Relaxed structures: Pbam Ca2SnO4(111) on I-42d CuGaSe2(101)

1 cell of Ca2SnO4(111) on 2 of CuGaSe2(101), with [10-1] along [11-1]; the film is strained by +4.6% and −0.8% in the plane and −1.5% along its normal. The learned potential PET-MAD placed the film on the substrate, for up to three pairs of terminations. DFT then relaxed up to 6 Å on each side of the interface, with the rest of the substrate held and the rest of the film rigid, and the same atoms of each slab alone.

The interface (28 Ca, 20 Cu, 20 Ga, 56 O, 40 Se and 14 Sn atoms), relaxed in r2SCAN+rVV10:
178
Lattice="-2.7971 6.1885 0 -8.3915 -6.1885 0 0 0 56" pbc="T T F"
Se -7.374 1.667 6.514
Se -1.78 1.667 6.514
Cu -8.472 -5.806 7.204
Cu -5.675 0.382 7.204
Cu -8.714 -3.24 7.8
Cu -5.917 2.949 7.8
Se -9.686 -0.962 8.097
Se -4.092 -0.962 8.097
Ga -8.307 1.01 8.606
Ga -2.712 1.01 8.606
Se -6.971 -3.348 9.351
Se -4.174 2.841 9.351
Ga -5.59 -1.436 9.947
Ga -2.793 4.752 9.947
Se -6.996 0.419 10.586
Se -1.402 0.419 10.586
Cu -8.397 -3.923 11.189
Cu -5.6 2.265 11.189
Se -9.768 -2.063 11.813
Se -4.174 -2.063 11.813
Cu -8.392 -0.199 12.436
Cu -2.797 -0.199 12.436
Se -6.993 -4.535 13.041
Se -4.196 1.654 13.041
Ga -5.594 -2.662 13.684
Ga -2.797 3.527 13.684
Se -7.014 -0.798 14.308
Se -1.42 -0.798 14.308
Ga -8.392 -5.124 14.931
Ga -5.594 1.065 14.931
Se -6.993 2.938 15.575
Se -1.399 2.938 15.575
Cu -8.392 -1.397 16.179
Cu -2.797 -1.397 16.179
Se -9.768 0.466 16.803
Se -4.174 0.466 16.803
Cu -5.594 -3.859 17.427
Cu -2.797 2.329 17.427
Se -6.993 -2.006 18.031
Se -4.196 4.183 18.031
Ga -5.594 -0.133 18.674
Ga -2.797 6.055 18.674
Se -7.014 1.73 19.298
Se -1.42 1.73 19.298
Ga -8.392 -2.595 19.922
Ga -5.594 3.593 19.922
Se -9.79 -0.722 20.565
Se -4.196 -0.722 20.565
Cu -8.392 1.131 21.169
Cu -2.797 1.131 21.169
Se -6.971 -3.194 21.793
Se -4.174 2.994 21.793
Cu -5.594 -1.331 22.417
Cu -2.797 4.858 22.417
Se -6.993 0.523 23.021
Se -1.399 0.523 23.021
Ga -8.392 -3.793 23.664
Ga -5.594 2.396 23.664
Se -9.812 -1.93 24.288
Se -4.217 -1.93 24.288
Ga -8.392 -0.066 24.912
Ga -2.797 -0.066 24.912
Se -4.167 1.829 25.515
Se -6.989 -4.395 25.583
Cu -5.595 -2.534 26.163
Cu -2.774 3.676 26.2
Se -6.992 -0.678 26.772
Se -1.383 -0.644 26.782
Cu -5.607 1.204 27.275
Cu -8.27 -5.073 27.513
Se -1.386 2.913 28.027
Se -6.899 3.093 27.97
Ga -8.461 -1.335 28.583
Ga -2.861 -1.147 28.673
Se -4.379 0.652 29.215
Se -9.645 0.589 29.447
Ga -2.976 2.468 29.848
Ga -5.324 -3.77 29.903
Se -3.819 4.705 30.166
Se -7.006 -2.077 30.341
O -2.533 2.007 31.637
O -7.47 2.149 31.632
Ca -8.583 -4.19 31.82
O -4.423 -0.928 31.873
Ca -5.3 1.194 32.166
O -9.293 -2.121 32.516
Sn -5.524 -2.3 32.707
Sn -2.859 3.86 32.748
Ca -8.745 0.135 32.76
O -4.777 3.438 32.908
Ca -2.675 -0.5 33.087
O -3.006 5.994 33.15
O -6.837 -3.733 33.35
O -6.709 -0.675 33.519
O -4.354 0.882 34.332
O -4.58 -2.225 34.549
Ca -8.45 -2.429 34.649
O -2.524 3.648 34.798
Ca -5.3 3.057 35.02
O -9.175 -0.187 35.082
Sn -5.59 -0.447 35.289
Sn -2.782 5.763 35.286
O -1.98 -0.709 35.392
Ca -5.934 -4.064 35.556
O -8.591 -4.541 35.839
Ca -2.712 1.495 35.894
O -6.627 1.228 36.123
O -6.814 -1.838 36.184
O -4.519 -0.257 37.113
O -4.332 2.816 37.061
Ca -8.451 -0.552 37.309
O -2.534 5.52 37.383
Ca -2.427 -1.19 37.644
O -6.354 -4.503 37.802
Sn -8.353 -4.76 37.953
Sn -5.554 1.428 37.953
O -1.96 1.173 38.104
Ca -5.886 -2.141 38.261
O -8.577 -2.663 38.523
Ca -2.661 3.41 38.597
O -6.779 0.044 38.846
O -6.591 3.114 38.794
O -4.296 4.698 39.748
O -4.482 1.625 39.799
Ca -8.415 1.331 39.995
O -8.092 -4.974 40.07
Ca -2.391 0.692 40.33
O -6.317 -2.621 40.489
Sn -8.316 -2.878 40.639
Sn -5.517 3.311 40.64
O -1.923 3.055 40.79
Ca -5.849 -0.259 40.947
O -8.54 -0.78 41.209
Ca -2.624 5.292 41.283
O -3.758 -1.192 41.48
O -6.742 1.926 41.532
O -1.462 0.392 42.434
O -4.446 3.508 42.486
Ca -5.581 -2.975 42.681
O -8.056 -3.092 42.756
Ca -2.355 2.575 43.017
O -6.281 -0.738 43.175
Sn -8.28 -0.995 43.325
Sn -2.684 -0.995 43.326
O -10.278 -1.251 43.477
Ca -5.813 1.624 43.633
O -8.504 1.102 43.896
Ca -8.182 -5.202 43.969
O -3.909 -2.38 44.219
O -3.722 0.691 44.167
O -1.595 -0.783 45.137
O -1.423 2.289 45.061
Ca -5.541 -1.056 45.399
O -8.053 -1.21 45.456
Ca -2.324 4.484 45.701
O -6.283 1.141 45.908
Sn -8.275 0.855 45.995
Sn -2.633 0.893 45.978
O -10.276 0.601 46.18
Ca -5.756 3.567 46.302
O -5.79 -3.236 46.409
Ca -8.25 -3.365 46.639
O -3.719 2.622 46.651
O -3.826 -0.467 46.91
O -1.538 1.298 47.713
O -9.728 -2.016 47.924
O -8.099 0.718 48.179
Ca -5.525 0.885 48.177
Sn -5.495 -3.288 48.441
Ca -10.833 0.24 48.405
Sn -2.857 2.879 48.517
O -6.332 3.046 48.521
O -7.405 -3.642 48.917
O -5.742 -1.313 48.972
Ca -3.06 -0.84 49.087
O -3.733 4.626 49.06
Ca -7.94 -1.401 49.173
O -3.695 1.381 49.485

The strained slab of Pbam Ca2SnO4(111) alone (28 Ca, 56 O and 14 Sn atoms), relaxed in r2SCAN+rVV10:
98
Lattice="-2.7971 6.1885 0 -8.3915 -6.1885 0 0 0 30.72" pbc="T T F"
O -4.529 -0.95 6.511
Ca -8.686 -4.361 6.836
Ca -5.148 1.278 6.926
O -2.493 1.753 7.031
O -7.269 2.007 6.978
O -9.214 -2.119 7.09
Sn -5.366 -2.438 7.489
O -4.686 3.575 7.476
Ca -8.571 0.193 7.603
Sn -2.732 3.731 7.558
Ca -2.712 -0.455 7.84
O -2.925 5.906 7.825
O -6.884 -3.739 8.06
O -6.685 -0.873 8.289
O -4.396 0.898 9.09
O -4.5 -2.18 9.341
Ca -8.367 -2.394 9.355
O -2.441 3.668 9.583
Ca -5.265 3.054 9.694
O -9.137 -0.172 9.82
Sn -5.592 -0.458 10.025
Sn -2.748 5.767 10.008
O -1.942 -0.706 10.094
Ca -5.902 -4.055 10.299
O -8.563 -4.547 10.541
Ca -2.688 1.491 10.609
O -6.801 -1.856 10.934
O -6.628 1.219 10.858
O -4.504 -0.256 11.834
O -4.317 2.817 11.782
Ca -8.436 -0.55 12.03
O -2.519 5.522 12.104
Ca -2.413 -1.189 12.365
O -6.339 -4.502 12.524
Sn -8.338 -4.759 12.674
Sn -5.539 1.43 12.674
O -1.945 1.174 12.825
Ca -5.871 -2.14 12.982
O -8.562 -2.662 13.244
Ca -2.646 3.411 13.318
O -6.577 3.115 13.515
O -6.764 0.045 13.567
O -4.468 1.627 14.52
O -4.281 4.7 14.469
Ca -8.4 1.332 14.716
O -8.077 -4.973 14.791
Ca -2.376 0.694 15.052
O -6.303 -2.62 15.21
Sn -8.302 -2.876 15.36
Sn -5.503 3.312 15.361
O -1.909 3.056 15.511
Ca -5.835 -0.257 15.668
O -8.526 -0.779 15.93
Ca -2.61 5.293 16.004
O -3.743 -1.191 16.201
O -6.728 1.928 16.254
O -1.448 0.394 17.155
O -4.432 3.509 17.207
Ca -5.567 -2.974 17.402
O -8.041 -3.09 17.477
Ca -2.34 2.576 17.738
O -6.266 -0.737 17.896
Sn -8.265 -0.994 18.047
Sn -2.669 -0.994 18.047
O -10.264 -1.249 18.198
Ca -5.798 1.625 18.355
O -8.489 1.103 18.617
Ca -8.168 -5.201 18.691
O -3.894 -2.378 18.94
O -3.707 0.692 18.888
O -1.409 2.29 19.782
O -1.58 -0.782 19.858
Ca -5.526 -1.055 20.12
O -8.038 -1.209 20.177
Ca -2.31 4.486 20.422
O -6.268 1.142 20.629
Sn -8.261 0.856 20.716
Sn -2.618 0.894 20.699
O -10.261 0.602 20.901
Ca -5.742 3.569 21.023
O -5.775 -3.235 21.13
Ca -8.235 -3.364 21.36
O -3.705 2.623 21.372
O -3.812 -0.466 21.632
O -1.524 1.3 22.434
O -9.713 -2.015 22.645
O -8.084 0.719 22.9
Ca -5.511 0.886 22.898
Ca -10.818 0.242 23.126
Sn -5.48 -3.286 23.162
Sn -2.843 2.881 23.238
O -6.318 3.047 23.242
O -7.39 -3.64 23.638
O -5.727 -1.312 23.693
Ca -3.046 -0.838 23.808
O -3.719 4.628 23.781
Ca -7.926 -1.4 23.894
O -3.681 1.382 24.206

The interface (28 Ca, 20 Cu, 20 Ga, 56 O, 40 Se and 14 Sn atoms), relaxed in r2SCAN+rVV10:
178
Lattice="-2.7971 6.1885 0 -8.3915 -6.1885 0 0 0 56" pbc="T T F"
Se -9.774 -0.883 6.605
Se -4.179 -0.883 6.605
Se -7.077 -3.274 7.616
Se -4.28 2.914 7.616
Ga -8.784 0.838 7.793
Ga -3.19 0.838 7.793
Ga -5.606 -1.532 8.39
Ga -2.809 4.657 8.39
Se -6.907 0.423 9.169
Se -1.313 0.423 9.169
Cu -8.279 -3.852 9.61
Cu -5.482 2.336 9.61
Se -9.787 -2.083 10.307
Se -4.193 -2.083 10.307
Cu -8.424 -0.21 10.922
Cu -2.83 -0.21 10.922
Se -6.998 -4.522 11.541
Se -4.201 1.666 11.541
Ga -5.594 -2.662 12.182
Ga -2.797 3.527 12.182
Se -7.014 -0.798 12.806
Se -1.42 -0.798 12.806
Ga -8.392 -5.124 13.429
Ga -5.594 1.065 13.429
Se -6.993 2.938 14.072
Se -1.399 2.938 14.072
Cu -8.392 -1.397 14.677
Cu -2.797 -1.397 14.677
Se -9.768 0.466 15.301
Se -4.174 0.466 15.301
Cu -5.594 -3.859 15.924
Cu -2.797 2.329 15.924
Se -6.993 -2.006 16.529
Se -4.196 4.183 16.529
Ga -5.594 -0.133 17.172
Ga -2.797 6.055 17.172
Se -7.014 1.73 17.796
Se -1.42 1.73 17.796
Ga -8.392 -2.595 18.419
Ga -5.594 3.593 18.419
Se -9.79 -0.722 19.063
Se -4.196 -0.722 19.063
Cu -8.392 1.131 19.667
Cu -2.797 1.131 19.667
Se -6.971 -3.194 20.291
Se -4.174 2.994 20.291
Cu -5.594 -1.331 20.915
Cu -2.797 4.858 20.915
Se -6.993 0.523 21.519
Se -1.399 0.523 21.519
Ga -8.392 -3.793 22.162
Ga -5.594 2.396 22.162
Se -9.812 -1.93 22.786
Se -4.217 -1.93 22.786
Ga -8.392 -0.066 23.41
Ga -2.797 -0.066 23.41
Se -6.993 -4.382 24.053
Se -4.196 1.806 24.053
Cu -5.594 -2.529 24.657
Cu -2.797 3.66 24.657
Se -6.971 -0.665 25.281
Se -1.377 -0.665 25.281
Cu -8.307 -5.063 25.966
Cu -5.491 1.112 25.984
Se -9.707 -3.158 26.401
Se -6.96 2.971 26.415
Ga -2.821 -1.322 27.116
Ga -8.425 -1.24 27.127
Se -4.148 0.563 27.934
Se -9.885 0.512 27.953
Ga -5.587 -3.749 28.278
Ga -2.63 2.453 28.317
Se -6.771 -1.673 28.851
Se -4.166 4.243 28.924
Cu -5.255 0.051 30.016
Cu -2.884 6.016 29.966
Se -1.255 1.98 30.197
Se -7.218 1.918 30.27
Cu -7.657 -3.155 30.398
Cu -5.004 2.66 30.469
O -3.689 2.141 31.787
O -3.25 5.306 31.834
Ca -7.653 -0.614 31.87
O -5.327 -0.639 31.9
Ca -2.707 -0.082 32.057
O -7.066 -2.925 32.274
Sn -5.079 -2.654 32.562
Sn -2.463 3.538 32.578
O -5.927 3.819 32.709
Ca -7.673 -5.243 32.773
O -7.748 1.372 33.145
O -9.408 -1.316 33.247
Ca -5.281 1.528 33.17
O -1.296 1.913 33.405
O -3.563 0.266 34.265
O -3.375 3.392 34.447
Ca -7.9 -2.595 34.52
O -5.45 -2.468 34.625
Ca -2.653 -1.891 34.888
O -7.189 -4.827 35.011
Sn -7.978 1.617 35.208
Sn -2.352 1.632 35.2
O -5.975 1.888 35.35
Ca -10.398 -0.972 35.477
O -7.751 -0.473 35.751
Ca -5.242 -0.348 35.824
O -1.312 -0.051 36.032
O -9.516 -3.167 36.091
O -3.615 -1.641 36.972
O -3.428 1.432 37.023
Ca -7.887 -4.463 37.219
O -8.21 1.843 37.294
Ca -5.52 2.365 37.555
O -9.985 -0.511 37.713
Sn -7.986 -0.254 37.863
Sn -2.393 -0.254 37.864
O -5.987 0.002 38.014
Ca -2.061 3.315 38.172
O -7.762 -2.351 38.434
Ca -5.286 -2.235 38.507
O -4.152 4.249 38.705
O -1.168 1.13 38.757
O -3.464 -0.451 39.71
O -6.448 2.665 39.658
Ca -10.721 -0.157 39.906
O -8.246 -0.04 39.98
Ca -5.556 0.482 40.241
O -10.021 -2.393 40.4
Sn -8.022 -2.137 40.55
Sn -5.227 4.052 40.55
O -6.024 -1.881 40.701
Ca -2.097 1.433 40.858
O -7.798 -4.234 41.12
Ca -8.12 2.071 41.194
O -1.204 -0.752 41.443
O -4.189 2.366 41.391
O -6.484 0.782 42.345
O -3.501 -2.334 42.396
Ca -2.366 4.149 42.592
O -8.283 -1.923 42.667
Ca -5.592 -1.401 42.927
O -1.666 1.913 43.086
Sn -8.058 -4.019 43.236
Sn -5.263 2.169 43.237
O -6.06 -3.763 43.387
Ca -2.134 -0.45 43.544
O -10.631 0.072 43.806
Ca -8.156 0.188 43.88
O -4.225 0.484 44.077
O -4.038 3.554 44.129
O -6.524 -1.114 44.972
O -6.352 1.957 45.047
Ca -2.406 2.231 45.309
O -8.286 -3.804 45.366
Ca -5.623 -3.31 45.611
O -1.664 0.034 45.819
Sn -8.063 -5.869 45.906
Sn -5.314 0.282 45.889
O -8.859 0.573 46.09
Ca -4.988 3.796 46.212
O -2.157 4.41 46.32
Ca -8.089 -1.649 46.549
O -4.228 -1.448 46.562
O -4.12 1.641 46.821
O -6.409 -0.124 47.624
O -6.611 -2.998 47.835
O -8.24 -5.732 48.09
Ca -2.422 0.289 48.088
Ca -8.303 0.934 48.316
Sn -5.09 -1.705 48.427
O -4.412 4.317 48.432
Sn -2.452 4.462 48.351
O -8.933 -1.373 48.828
O -2.205 2.487 48.883
Ca -4.887 2.014 48.997
O -7.011 2.736 48.971
Ca -8.398 -3.613 49.084
O -4.251 -0.206 49.395
